Relaxed point defects in SbTlO3 (P-31c)

Each is one defect in a periodic cell, named by the atoms that it adds and removes. Nearby atoms may have rearranged, and its site needn't be the most stable one. Unless it was free, the lattice is the bulk crystal's, which may come from another functional.

One O vacancy (O47Sb16Tl16, charge +2), loosely relaxed in r2SCAN+rVV10:
79
Lattice="10.6446 0 0 5.3223 9.2185 0 0 0 14.0462" pbc="T T T"
Tl 5.295 6.004 0.733
Tl 10.631 6.305 0.724
Tl 7.916 1.537 0.786
Tl 2.714 1.549 0.876
O 11.767 4.539 2.306
O 6.44 7.773 2.304
O 5.929 1.544 2.384
O 9.024 3.288 2.389
O 3.689 3.352 2.399
O 6.349 4.38 2.406
O 11.676 7.93 2.413
O 9.015 8.96 2.398
O 14.345 9.024 2.405
O 8.734 6.069 2.461
O 14.061 6.242 2.48
O 11.163 1.543 2.768
Sb 10.716 3.335 3.374
Sb 5.394 8.971 3.381
Sb 5.324 0.022 3.513
Sb 5.321 3.068 3.511
Sb 7.96 4.573 3.533
Sb 2.755 4.695 3.528
Sb 8.078 7.613 3.518
Sb 13.282 7.737 3.55
O 4.666 1.544 4.614
O 6.974 3.244 4.617
O 12.278 3.376 4.571
O 7.367 6.121 4.633
O 12.687 6.185 4.643
O 9.67 7.912 4.649
O 6.958 8.931 4.572
O 12.293 9.068 4.631
O 9.607 4.263 4.684
O 4.347 4.393 4.654
O 14.934 8.047 4.699
Tl 2.677 1.535 6.153
Tl 5.349 6.146 6.246
Tl 7.799 1.561 6.335
Tl 10.658 6.156 6.251
Tl 10.641 3.059 7.944
Tl 7.981 7.684 7.934
Tl 13.308 7.658 7.945
Tl 5.263 3.085 7.974
O 3.668 0.222 9.407
O 8.988 0.213 9.411
O 1.004 1.311 9.418
O 6.33 1.3 9.399
O 3.28 3.069 9.42
O 8.599 3.059 9.406
O 6.32 4.818 9.413
O 11.646 4.814 9.42
O 3.663 5.914 9.419
O 8.985 5.913 9.413
O 5.943 7.673 9.414
O 11.266 7.666 9.41
Sb 2.649 1.526 10.527
Sb 7.971 1.523 10.523
Sb 7.971 4.597 10.52
Sb 13.291 4.604 10.536
Sb 5.312 6.138 10.526
Sb 10.629 6.134 10.526
Sb 10.634 9.203 10.517
Sb 15.956 9.211 10.523
O 1.635 0.213 11.634
O 6.956 0.209 11.629
O 4.299 1.301 11.63
O 9.619 1.311 11.631
O 2.024 3.062 11.643
O 7.332 3.061 11.628
O 4.3 4.818 11.635
O 9.619 4.81 11.63
O 6.96 5.913 11.63
O 12.278 5.923 11.638
O 4.683 7.675 11.636
O 9.991 7.673 11.628
Tl 5.306 3.035 13.091
Tl 10.634 3.073 13.117
Tl 7.943 7.678 13.114
Tl 13.32 7.684 13.119

One O vacancy (O47Sb16Tl16, charge +1, atomic moments summing to 0.6 μB), loosely relaxed in r2SCAN+rVV10:
79
Lattice="10.6446 0 0 5.3223 9.2185 0 0 0 14.0462" pbc="T T T"
Tl 2.762 1.539 0.843
Tl 7.923 1.538 0.82
Tl 5.304 6.096 0.84
Tl 10.632 6.206 0.836
O 5.918 1.541 2.386
O 11.319 1.539 2.391
O 3.666 3.329 2.408
O 8.999 3.287 2.389
O 6.338 4.393 2.419
O 11.675 4.459 2.414
O 8.657 6.118 2.445
O 6.35 7.845 2.415
O 11.663 7.911 2.423
O 8.991 8.974 2.409
O 14.321 9.016 2.396
O 13.982 6.186 2.453
Sb 10.683 3.129 3.447
Sb 5.311 0.009 3.514
Sb 5.31 3.075 3.512
Sb 2.687 4.648 3.542
Sb 7.977 4.588 3.53
Sb 8.01 7.654 3.539
Sb 13.299 7.715 3.539
Sb 5.361 9.175 3.45
O 4.678 1.542 4.621
O 6.966 3.258 4.616
O 12.3 3.293 4.617
O 4.319 4.389 4.65
O 9.643 7.911 4.647
O 6.979 9.01 4.618
O 12.287 9.047 4.623
O 9.613 4.291 4.669
O 7.368 6.126 4.654
O 12.692 6.174 4.66
O 14.936 8.017 4.678
Tl 2.723 1.535 6.192
Tl 7.944 1.553 6.171
Tl 10.636 6.135 6.188
Tl 5.321 6.168 6.188
Tl 5.318 3.076 7.937
Tl 10.655 3.064 7.926
Tl 7.982 7.676 7.913
Tl 13.295 7.67 7.92
O 3.672 0.215 9.413
O 8.999 0.215 9.408
O 1.013 1.317 9.42
O 6.337 1.296 9.4
O 3.297 3.071 9.416
O 8.604 3.063 9.402
O 6.324 4.825 9.412
O 11.65 4.815 9.418
O 3.665 5.924 9.416
O 8.989 5.916 9.413
O 5.953 7.68 9.417
O 11.269 7.666 9.414
Sb 2.661 1.53 10.526
Sb 7.979 1.525 10.518
Sb 7.975 4.6 10.517
Sb 13.299 4.605 10.526
Sb 5.315 6.146 10.524
Sb 10.633 6.134 10.528
Sb 5.32 9.216 10.525
Sb 10.64 9.204 10.52
O 1.645 0.215 11.634
O 6.966 0.207 11.625
O 4.313 1.312 11.627
O 9.625 1.316 11.628
O 2.03 3.066 11.634
O 7.336 3.062 11.621
O 4.303 4.826 11.631
O 9.621 4.811 11.629
O 6.964 5.917 11.628
O 12.283 5.92 11.633
O 4.684 7.681 11.634
O 9.998 7.674 11.632
Tl 5.32 3.076 13.119
Tl 10.648 3.067 13.141
Tl 7.962 7.673 13.136
Tl 13.306 7.676 13.139

One Tl vacancy (O48Sb16Tl15, charge -1), loosely relaxed in r2SCAN+rVV10:
79
Lattice="10.6446 0 0 5.3223 9.2185 0 0 0 14.0462" pbc="T T T"
Tl 2.674 1.528 0.876
Tl 7.969 1.531 0.875
Tl 5.321 6.144 0.881
Tl 10.646 6.163 0.873
O 5.95 1.529 2.424
O 11.283 1.532 2.397
O 3.671 3.296 2.411
O 8.993 3.289 2.399
O 6.327 4.384 2.412
O 11.656 4.397 2.396
O 8.619 6.141 2.411
O 13.936 6.156 2.41
O 6.347 7.894 2.409
O 11.654 7.909 2.424
O 9.003 8.998 2.424
O 14.323 9 2.412
Sb 5.314 3.066 3.53
Sb 10.648 3.072 3.501
Sb 7.977 4.603 3.513
Sb 13.3 4.617 3.512
Sb 7.994 7.678 3.53
Sb 13.302 7.692 3.53
Sb 5.333 9.213 3.513
Sb 5.32 -0.001 3.552
O 4.663 1.539 4.64
O 10.024 1.536 4.613
O 6.97 3.286 4.626
O 12.288 3.298 4.614
O 4.304 4.4 4.622
O 9.626 4.378 4.614
O 7.343 6.138 4.623
O 12.666 6.147 4.627
O 9.64 7.879 4.642
O 14.962 7.897 4.621
O 6.975 9.001 4.628
O 12.305 9.02 4.64
Tl 2.557 1.597 6.239
Tl 8.092 1.596 6.24
Tl 10.642 6.026 6.236
Tl 5.322 6.146 6.161
Tl 5.337 3.065 7.904
Tl 7.975 7.69 7.91
Tl 13.295 7.666 7.906
O 3.68 0.205 9.413
O 8.969 0.173 9.429
O 1.034 1.275 9.385
O 6.32 1.31 9.412
O 3.342 3.067 9.427
O 8.569 3.065 9.384
O 6.323 4.825 9.41
O 11.68 4.864 9.385
O 3.681 5.931 9.412
O 8.973 5.961 9.429
O 5.957 7.665 9.411
O 11.28 7.688 9.412
Sb 10.649 0.01 10.493
Sb 2.641 1.534 10.496
Sb 7.988 1.544 10.498
Sb 7.991 4.589 10.494
Sb 13.288 4.602 10.494
Sb 5.321 6.14 10.528
Sb 10.651 6.125 10.498
Sb 10.642 9.212 10.528
O 1.644 0.214 11.637
O 6.969 0.23 11.629
O 4.29 1.305 11.627
O 9.631 1.316 11.619
O 2.02 3.069 11.62
O 7.348 3.068 11.641
O 4.291 4.828 11.626
O 9.632 4.816 11.617
O 6.972 5.903 11.627
O 12.292 5.92 11.639
O 4.702 7.688 11.627
O 10.023 7.666 11.629
Tl 5.314 3.069 13.112
Tl 10.643 3.067 13.111
Tl 7.979 7.671 13.111
Tl 13.311 7.68 13.111

One Sb vacancy (O48Sb15Tl16, charge -5), loosely relaxed in r2SCAN+rVV10:
79
Lattice="10.6446 0 0 5.3223 9.2185 0 0 0 14.0462" pbc="T T T"
Tl 10.641 3.076 0.726
Tl 2.75 1.444 0.926
Tl 7.847 1.507 0.934
Tl 10.676 6.271 0.934
Tl 5.321 6.142 1.028
O 11.405 1.359 2.214
O 8.788 3.254 2.241
O 11.725 4.59 2.24
O 5.89 1.546 2.398
O 3.665 3.258 2.409
O 6.329 4.447 2.444
O 13.993 6.117 2.444
O 8.644 6.154 2.408
O 6.272 7.859 2.446
O 11.691 7.941 2.398
O 9.006 8.939 2.393
O 14.282 9.023 2.411
Sb 10.637 0.176 3.506
Sb 5.317 3.143 3.513
Sb 8.132 4.52 3.514
Sb 13.15 4.521 3.511
Sb 7.913 7.642 3.509
Sb 13.362 7.644 3.512
Sb 10.634 9.214 3.511
O 4.737 1.547 4.627
O 6.972 3.255 4.614
O 4.31 4.453 4.579
O 7.283 6.115 4.578
O 12.637 6.155 4.617
O 9.581 7.942 4.627
O 14.999 7.867 4.579
O 12.264 8.938 4.628
O 6.991 9.024 4.606
O 9.876 1.375 4.785
O 12.497 3.252 4.782
O 9.551 4.597 4.793
Tl 5.318 6.147 5.997
Tl 7.893 1.434 6.088
Tl 2.779 1.5 6.089
Tl 10.606 6.277 6.093
Tl 10.641 3.076 6.293
Tl 5.359 3.104 7.873
Tl 13.32 7.648 7.876
Tl 7.956 7.696 7.878
O 3.686 0.217 9.433
O 8.981 0.183 9.431
O 1.043 1.289 9.411
O 6.338 1.323 9.433
O 3.348 3.078 9.431
O 8.586 3.076 9.417
O 6.351 4.841 9.431
O 11.681 4.864 9.416
O 3.687 5.92 9.432
O 8.982 5.971 9.436
O 5.953 7.688 9.427
O 11.289 7.688 9.435
Sb 5.332 0.004 10.536
Sb 10.653 0.036 10.533
Sb 2.649 1.552 10.533
Sb 8.011 1.551 10.535
Sb 8.019 4.598 10.539
Sb 13.285 4.597 10.535
Sb 10.653 6.124 10.538
Sb 5.331 6.151 10.535
O 1.679 0.183 11.635
O 6.977 0.217 11.637
O 4.321 1.321 11.636
O 7.311 3.076 11.64
O 4.31 4.841 11.638
O 6.973 5.921 11.642
O 12.323 5.97 11.641
O 4.707 7.689 11.64
O 10.016 7.691 11.638
O 9.619 1.29 11.654
O 2.072 3.073 11.654
O 9.622 4.866 11.66
Tl 5.3 3.102 13.195
Tl 7.983 7.651 13.193
Tl 13.352 7.698 13.198

One Sb vacancy (O48Sb15Tl16, charge -4, atomic moments summing to 0.8 μB), loosely relaxed in r2SCAN+rVV10:
79
Lattice="10.6446 0 0 5.3223 9.2185 0 0 0 14.0462" pbc="T T T"
Tl 2.77 1.441 0.918
Tl 7.845 1.495 0.915
Tl 10.649 3.073 0.893
Tl 10.674 6.291 0.914
Tl 5.321 6.145 1.006
O 11.424 1.358 2.238
O 8.778 3.255 2.243
O 11.729 4.607 2.251
O 5.897 1.546 2.391
O 3.662 3.257 2.411
O 6.326 4.449 2.443
O 13.995 6.122 2.445
O 8.652 6.156 2.412
O 6.28 7.862 2.446
O 11.694 7.945 2.394
O 9.013 8.945 2.391
O 14.29 9.031 2.417
Sb 5.319 0.001 3.51
Sb 10.644 0.15 3.512
Sb 5.32 3.135 3.51
Sb 8.112 4.535 3.51
Sb 13.174 4.534 3.512
Sb 7.923 7.651 3.51
Sb 13.358 7.651 3.512
O 4.742 1.547 4.628
O 6.98 3.255 4.607
O 4.315 4.451 4.578
O 7.288 6.121 4.575
O 12.634 6.154 4.611
O 9.59 7.944 4.628
O 15 7.866 4.578
O 12.268 8.943 4.63
O 6.996 9.03 4.61
O 9.869 1.367 4.782
O 12.512 3.248 4.776
O 9.551 4.609 4.783
Tl 5.321 6.147 6.016
Tl 7.875 1.438 6.107
Tl 2.801 1.492 6.11
Tl 10.644 3.079 6.135
Tl 10.616 6.294 6.104
Tl 5.354 3.103 7.906
Tl 13.316 7.647 7.906
Tl 7.951 7.686 7.908
O 3.682 0.217 9.43
O 8.976 0.181 9.429
O 1.039 1.288 9.406
O 6.337 1.318 9.433
O 3.345 3.075 9.429
O 8.584 3.073 9.413
O 6.347 4.838 9.431
O 11.678 4.865 9.417
O 3.682 5.919 9.43
O 8.977 5.967 9.436
O 5.947 7.685 9.429
O 11.283 7.686 9.432
Sb 5.326 0.001 10.535
Sb 10.648 0.037 10.531
Sb 2.642 1.551 10.53
Sb 8.01 1.551 10.535
Sb 8.016 4.593 10.538
Sb 13.284 4.594 10.535
Sb 5.325 6.146 10.535
Sb 10.647 6.123 10.54
O 1.674 0.182 11.633
O 6.972 0.218 11.637
O 4.315 1.318 11.636
O 7.307 3.074 11.641
O 4.308 4.837 11.64
O 6.968 5.918 11.641
O 12.32 5.966 11.639
O 4.704 7.687 11.637
O 10.013 7.689 11.641
O 9.615 1.289 11.656
O 2.069 3.071 11.656
O 9.617 4.864 11.663
Tl 5.298 3.097 13.163
Tl 7.971 7.651 13.162
Tl 13.349 7.693 13.163

One interstitial O atom (O49Sb16Tl16, charge -2), loosely relaxed in r2SCAN+rVV10:
81
Lattice="10.6446 0 0 5.3223 9.2185 0 0 0 14.0462" pbc="T T T"
Tl 10.531 6.372 0.915
Tl 7.946 1.526 0.958
Tl 5.36 6.182 0.963
Tl 2.765 1.4 1.154
O 9.349 8.417 1.873
O 8.46 6.124 2.267
O 11.778 8.037 2.272
O 5.849 1.625 2.367
O 8.97 3.292 2.436
O 6.294 4.405 2.434
O 11.654 4.416 2.425
O 13.97 6.171 2.44
O 6.335 8.056 2.359
O 14.344 9.047 2.43
O 11.244 1.563 2.479
O 3.688 3.342 2.487
Sb 5.206 0.05 3.395
Sb 8.017 7.827 3.393
O 3.195 0.648 3.528
Sb 10.63 3.115 3.542
Sb 13.291 4.646 3.548
Sb 7.982 4.689 3.485
Sb 13.26 7.727 3.49
Sb 10.607 0.03 3.608
Sb 5.334 3.13 3.615
O 9.708 7.789 4.467
O 9.645 4.484 4.593
O 7.401 6.243 4.55
O 12.6 6.185 4.597
O 12.205 9.003 4.556
O 9.966 1.598 4.684
O 12.266 3.346 4.675
O 7.018 3.432 4.665
O 4.289 4.46 4.695
O 14.834 7.934 4.661
O 5.103 1.619 4.841
O 6.713 8.709 4.833
Tl 2.756 1.394 5.859
Tl 7.759 1.505 6.071
Tl 10.609 6.21 6.085
Tl 5.47 6.322 6.063
Tl 10.659 3.027 7.815
Tl 5.247 3.105 7.831
Tl 7.993 7.717 7.875
Tl 13.305 7.668 7.86
O 3.658 0.219 9.443
O 8.981 0.205 9.431
O 0.996 1.315 9.434
O 6.315 1.314 9.432
O 3.273 3.072 9.435
O 8.615 3.063 9.432
O 6.327 4.822 9.428
O 11.643 4.824 9.428
O 3.666 5.924 9.429
O 8.978 5.925 9.439
O 5.954 7.683 9.436
O 11.264 7.679 9.432
Sb 2.642 1.539 10.547
Sb 7.967 1.531 10.537
Sb 7.972 4.596 10.541
Sb 13.289 4.612 10.537
Sb 5.318 6.137 10.537
Sb 10.626 6.139 10.542
Sb 10.631 9.215 10.544
Sb 15.95 9.216 10.543
O 1.627 0.228 11.65
O 6.958 0.207 11.648
O 4.296 1.319 11.65
O 9.614 1.314 11.648
O 7.323 3.062 11.645
O 4.293 4.824 11.643
O 9.626 4.808 11.644
O 12.284 5.935 11.641
O 4.676 7.674 11.643
O 2.013 3.08 11.652
O 6.956 5.906 11.65
O 9.997 7.679 11.651
Tl 5.269 3.064 13.228
Tl 7.95 7.714 13.239
Tl 13.293 7.668 13.223
Tl 10.677 3.084 13.27

One interstitial Tl atom (O48Sb16Tl17, charge +3), loosely relaxed in r2SCAN+rVV10:
81
Lattice="10.6446 0 0 5.3223 9.2185 0 0 0 14.0462" pbc="T T T"
Tl 2.667 1.529 0.038
Tl 7.94 1.513 0.795
Tl 10.675 6.116 0.796
Tl 5.323 6.193 0.795
O 5.948 1.535 2.428
O 11.338 1.535 2.427
O 3.638 3.236 2.428
O 8.971 3.283 2.391
O 6.335 4.411 2.392
O 11.655 4.386 2.43
O 8.628 6.128 2.392
O 13.947 6.157 2.388
O 6.334 7.905 2.428
O 11.66 7.882 2.39
O 14.298 9.001 2.393
O 8.961 9.052 2.425
Tl 2.657 1.533 3.517
Sb 5.385 3.11 3.512
Sb 10.573 3.108 3.512
Sb 7.978 4.605 3.513
Sb 13.301 4.683 3.51
Sb 7.979 7.604 3.513
Sb 13.301 7.678 3.51
Sb 10.703 9.18 3.509
Sb 15.899 9.179 3.513
O 4.623 1.535 4.598
O 10.012 1.532 4.597
O 12.318 3.237 4.597
O 6.986 3.283 4.633
O 4.3 4.386 4.595
O 9.62 4.407 4.633
O 7.331 6.128 4.634
O 12.654 6.158 4.631
O 9.626 7.904 4.594
O 14.943 7.879 4.63
O 6.997 9.05 4.6
O 12.305 9 4.629
Tl 8.022 1.512 6.228
Tl 5.28 6.119 6.229
Tl 10.635 6.188 6.228
Tl 2.655 1.538 6.992
Tl 5.438 3.12 7.95
Tl 10.544 3.153 7.949
Tl 7.971 7.559 7.948
Tl 13.304 7.681 7.927
O 3.677 0.238 9.407
O 9.004 0.22 9.422
O 1.032 1.309 9.406
O 6.329 1.331 9.439
O 3.279 3.063 9.405
O 8.592 3.072 9.417
O 11.654 4.815 9.436
O 6.35 4.851 9.417
O 3.674 5.922 9.423
O 9.011 5.907 9.421
O 5.973 7.684 9.436
O 11.276 7.686 9.423
Sb 0 -0.001 10.535
Sb 5.327 -0.001 10.536
Sb 2.663 1.537 10.536
Sb 7.986 1.525 10.535
Sb 2.662 4.611 10.535
Sb 7.985 4.609 10.535
Sb 5.315 6.151 10.534
Sb 10.656 6.151 10.535
O 6.968 0.219 11.647
O 9.643 1.33 11.632
O 4.317 4.814 11.63
O 12.295 5.92 11.648
O 4.694 7.686 11.647
O 9.999 7.684 11.634
O 1.65 0.237 11.663
O 4.294 1.307 11.665
O 2.045 3.064 11.665
O 7.378 3.072 11.653
O 9.622 4.849 11.65
O 6.957 5.904 11.653
Tl 10.535 3.12 13.123
Tl 5.424 3.151 13.119
Tl 8.002 7.554 13.12
Tl 13.305 7.68 13.143

One interstitial Tl atom (O48Sb16Tl17, charge +1), loosely relaxed in r2SCAN+rVV10:
81
Lattice="10.6446 0 0 5.3223 9.2185 0 0 0 14.0462" pbc="T T T"
Tl 5.323 9.217 -0.001
Tl 2.801 1.603 0.932
Tl 7.853 1.615 0.926
Tl 5.308 5.984 0.925
Tl 10.635 6.136 0.932
O 5.918 1.536 2.414
O 11.287 1.509 2.415
O 3.694 3.317 2.416
O 9 3.281 2.41
O 6.349 4.357 2.421
O 11.668 4.378 2.403
O 8.604 6.133 2.404
O 13.94 6.145 2.411
O 6.313 7.895 2.414
O 11.656 7.909 2.4
O 8.986 8.994 2.413
O 14.33 9.011 2.412
Sb 10.652 3.066 3.514
Sb 7.995 4.597 3.531
Sb 13.303 4.615 3.53
Sb 7.975 7.669 3.516
Sb 13.299 7.685 3.512
Sb 10.632 9.207 3.528
Sb 5.321 3.069 3.554
Sb 5.321 9.21 3.567
O 4.679 1.526 4.639
O 10.016 1.541 4.638
O 6.979 3.278 4.637
O 12.301 3.279 4.619
O 4.306 4.396 4.641
O 9.646 4.389 4.622
O 7.341 6.133 4.623
O 12.656 6.151 4.619
O 9.627 7.88 4.618
O 14.935 7.895 4.639
O 6.973 8.98 4.643
O 12.29 9.007 4.617
Tl 2.658 1.541 6.173
Tl 7.98 1.525 6.173
Tl 5.33 6.142 6.172
Tl 10.642 6.141 6.157
Tl 5.325 3.067 7.883
Tl 10.641 3.068 7.866
Tl 7.99 7.689 7.865
Tl 13.31 7.671 7.865
O 3.678 0.206 9.424
O 8.992 0.228 9.399
O 1.03 1.315 9.402
O 6.34 1.333 9.424
O 3.311 3.06 9.42
O 8.629 3.075 9.415
O 6.323 4.819 9.42
O 11.662 4.816 9.398
O 3.667 5.931 9.421
O 8.99 5.931 9.4
O 5.951 7.668 9.399
O 11.29 7.686 9.401
Sb 5.335 0.004 10.512
Sb 2.668 1.527 10.528
Sb 7.994 1.543 10.525
Sb 2.664 4.595 10.509
Sb 7.979 4.61 10.506
Sb 5.316 6.144 10.525
Sb 10.648 6.144 10.485
Sb 5.324 9.217 10.473
O 1.638 0.199 11.626
O 6.981 0.218 11.629
O 4.311 1.301 11.641
O 9.656 1.313 11.626
O 2.026 3.066 11.631
O 7.369 3.078 11.639
O 4.3 4.833 11.636
O 9.622 4.854 11.619
O 6.971 5.928 11.625
O 12.275 5.896 11.623
O 4.682 7.699 11.625
O 10.049 7.675 11.625
Tl 5.334 3.076 13.108
Tl 10.658 3.228 13.116
Tl 8.113 7.595 13.113
Tl 13.171 7.608 13.108

One interstitial Tl atom (O48Sb16Tl17, charge +2, atomic moments summing to 0.9 μB), loosely relaxed in r2SCAN+rVV10:
81
Lattice="10.6446 0 0 5.3223 9.2185 0 0 0 14.0462" pbc="T T T"
Tl 2.66 1.525 0.166
Tl 7.957 1.516 0.834
Tl 10.663 6.135 0.837
Tl 5.318 6.174 0.835
O 5.938 1.533 2.408
O 11.211 1.535 2.371
O 3.703 3.346 2.371
O 8.967 3.289 2.392
O 6.343 4.41 2.394
O 11.66 4.378 2.409
O 8.624 6.121 2.394
O 13.946 6.164 2.391
O 6.34 7.912 2.408
O 11.668 7.882 2.394
O 9.025 8.941 2.371
O 14.294 8.996 2.395
Tl 2.658 1.534 3.528
Sb 5.379 3.105 3.511
Sb 10.578 3.106 3.51
Sb 7.979 4.604 3.51
Sb 13.301 4.677 3.51
Sb 7.979 7.61 3.512
Sb 13.303 7.679 3.509
Sb 10.698 9.183 3.511
Sb 15.906 9.182 3.512
O 10.023 1.533 4.615
O 6.991 3.288 4.628
O 4.297 4.378 4.613
O 9.613 4.409 4.629
O 7.334 6.12 4.629
O 12.658 6.166 4.628
O 9.622 7.91 4.614
O 14.937 7.879 4.626
O 12.312 8.995 4.626
O 4.757 1.535 4.657
O 12.251 3.354 4.655
O 6.931 8.934 4.658
Tl 8.004 1.517 6.187
Tl 5.294 6.134 6.186
Tl 10.645 6.167 6.186
Tl 2.649 1.536 6.872
Tl 5.424 3.118 7.931
Tl 10.552 3.14 7.933
Tl 7.977 7.569 7.931
Tl 13.305 7.681 7.909
O 3.677 0.237 9.407
O 9.003 0.219 9.425
O 1.03 1.309 9.408
O 6.328 1.331 9.439
O 3.28 3.064 9.406
O 8.596 3.073 9.418
O 6.348 4.847 9.418
O 11.653 4.815 9.437
O 3.672 5.924 9.426
O 9.008 5.909 9.421
O 5.973 7.684 9.437
O 11.277 7.686 9.425
Sb 0.003 0.001 10.535
Sb 5.323 0.001 10.535
Sb 2.663 1.537 10.536
Sb 7.985 1.527 10.535
Sb 2.662 4.607 10.535
Sb 7.984 4.609 10.535
Sb 10.654 6.15 10.535
Sb 5.316 6.151 10.534
O 6.968 0.217 11.644
O 9.642 1.332 11.632
O 4.318 4.814 11.63
O 9.622 4.845 11.649
O 12.296 5.922 11.645
O 4.692 7.687 11.645
O 9.998 7.683 11.633
O 1.648 0.237 11.663
O 4.295 1.306 11.665
O 2.045 3.065 11.665
O 7.373 3.073 11.651
O 6.96 5.908 11.651
Tl 5.413 3.138 13.137
Tl 10.548 3.122 13.139
Tl 7.996 7.569 13.137
Tl 13.306 7.68 13.161

One interstitial Sb atom (O48Sb17Tl16, charge +5), loosely relaxed in r2SCAN+rVV10:
81
Lattice="10.6446 0 0 5.3223 9.2185 0 0 0 14.0462" pbc="T T T"
Tl 7.919 1.505 0.678
Tl 10.701 6.102 0.68
Tl 5.327 6.222 0.68
O 8.986 3.29 2.375
O 6.334 4.409 2.377
O 8.63 6.145 2.374
O 13.95 6.156 2.376
O 11.66 7.898 2.375
O 14.314 9.011 2.377
O 3.53 0.036 2.482
O 0.925 1.542 2.487
O 5.966 1.54 2.486
O 3.53 3.046 2.485
O 11.657 4.404 2.487
O 6.33 7.9 2.488
Sb 2.664 1.541 3.509
Sb 5.409 3.125 3.51
Sb 10.56 3.131 3.509
Sb 7.984 4.615 3.509
Sb 13.308 4.708 3.509
Sb 7.983 7.589 3.509
Sb 13.308 7.688 3.51
Sb 10.723 9.176 3.507
Sb 15.887 9.178 3.511
O 1.792 0.038 4.534
O 4.4 1.541 4.535
O 10.005 1.544 4.532
O 1.794 3.047 4.534
O 4.314 4.402 4.533
O 9.635 7.899 4.531
O 6.984 3.287 4.643
O 9.633 4.413 4.643
O 7.336 6.145 4.644
O 12.668 6.155 4.645
O 14.954 7.902 4.647
O 12.296 9.008 4.643
Tl 8.051 1.502 6.339
Tl 5.258 6.109 6.341
Tl 10.635 6.223 6.337
Tl 2.648 1.531 7.138
Tl 5.451 3.112 7.983
Tl 10.534 3.166 7.984
Tl 7.956 7.54 7.984
Tl 13.3 7.676 7.972
O 3.669 0.231 9.408
O 9.001 0.217 9.421
O 1.028 1.307 9.409
O 6.326 1.317 9.437
O 3.279 3.055 9.407
O 8.58 3.064 9.415
O 11.653 4.811 9.436
O 6.347 4.852 9.416
O 3.671 5.915 9.422
O 9.011 5.892 9.419
O 5.965 7.679 9.436
O 11.267 7.677 9.42
Sb 2.658 1.531 10.538
Sb 7.981 1.518 10.537
Sb 7.979 4.601 10.538
Sb 13.303 4.608 10.538
Sb 5.309 6.146 10.537
Sb 10.651 6.143 10.538
Sb 10.646 9.208 10.537
Sb 15.961 9.21 10.538
O 9.637 1.319 11.638
O 4.309 4.813 11.637
O 9.998 7.677 11.639
O 1.648 0.23 11.666
O 6.962 0.214 11.651
O 4.29 1.303 11.667
O 2.04 3.056 11.667
O 7.378 3.062 11.659
O 9.614 4.848 11.657
O 6.949 5.891 11.659
O 12.288 5.912 11.654
O 4.694 7.679 11.655
Tl 10.518 3.112 13.091
Tl 5.42 3.158 13.092
Tl 8.011 7.534 13.088
Tl 13.302 7.674 13.103
Tl 2.658 1.516 13.936

One interstitial Sb atom (O48Sb17Tl16, charge +3), loosely relaxed in r2SCAN+rVV10:
81
Lattice="10.6446 0 0 5.3223 9.2185 0 0 0 14.0462" pbc="T T T"
Tl 2.973 1.645 0.726
Tl 7.723 1.758 0.706
Tl 5.236 5.782 0.702
Tl 10.639 6.147 0.75
Sb 15.931 9.173 0.943
O 5.89 1.549 2.3
O 3.728 3.35 2.293
O 8.983 3.26 2.345
O 6.356 4.332 2.308
O 11.671 4.331 2.278
O 8.565 6.16 2.292
O 11.693 7.932 2.294
O 11.198 1.364 2.367
O 13.962 6.151 2.356
O 6.226 8.022 2.395
O 8.971 9.019 2.361
O 14.473 9.006 2.391
Sb 5.343 0.007 3.437
Sb 10.617 3.124 3.445
Sb 2.654 4.581 3.432
Sb 7.969 4.622 3.437
Sb 5.323 3.072 3.477
Sb 13.261 7.624 3.47
Sb 8.045 7.67 3.468
Sb 5.321 9.21 3.863
O 12.3 3.2 4.477
O 9.633 4.454 4.523
O 12.608 6.095 4.535
O 7.292 6.171 4.509
O 9.695 7.87 4.536
O 12.35 9.04 4.502
O 4.721 1.523 4.571
O 6.968 3.324 4.57
O 4.275 4.363 4.573
O 10.013 1.626 4.664
O 14.866 7.854 4.679
O 7.045 8.945 4.679
Tl 2.773 1.643 6.217
Tl 7.844 1.581 6.22
Tl 5.353 5.992 6.221
Tl 10.637 6.138 6.19
Tl 10.64 3.087 7.933
Tl 8.009 7.684 7.928
Tl 13.296 7.659 7.926
Tl 5.325 3.065 7.993
O 8.994 0.19 9.445
O 5.99 7.68 9.447
O 3.662 0.227 9.458
O 1.005 1.338 9.45
O 6.327 1.315 9.463
O 3.307 3.085 9.464
O 8.625 3.052 9.452
O 6.346 4.808 9.46
O 11.667 4.834 9.466
O 3.693 5.937 9.455
O 9.003 5.918 9.462
O 11.272 7.683 9.461
Sb 7.988 1.51 10.547
Sb 5.348 6.148 10.547
Sb 5.331 9.215 10.536
Sb 2.65 1.551 10.554
Sb 8.002 4.591 10.555
Sb 13.316 4.629 10.559
Sb 10.647 6.147 10.565
Sb 10.629 9.213 10.559
O 1.635 0.249 11.682
O 6.952 0.217 11.679
O 4.297 1.314 11.68
O 9.619 1.279 11.679
O 2.049 3.094 11.687
O 7.374 3.053 11.676
O 4.318 4.847 11.677
O 9.65 4.812 11.679
O 6.982 5.897 11.682
O 12.305 5.954 11.681
O 4.733 7.679 11.679
O 9.991 7.678 11.683
Tl 5.337 3.074 12.977
Tl 10.663 3.073 13.085
Tl 7.973 7.664 13.088
Tl 13.307 7.699 13.077
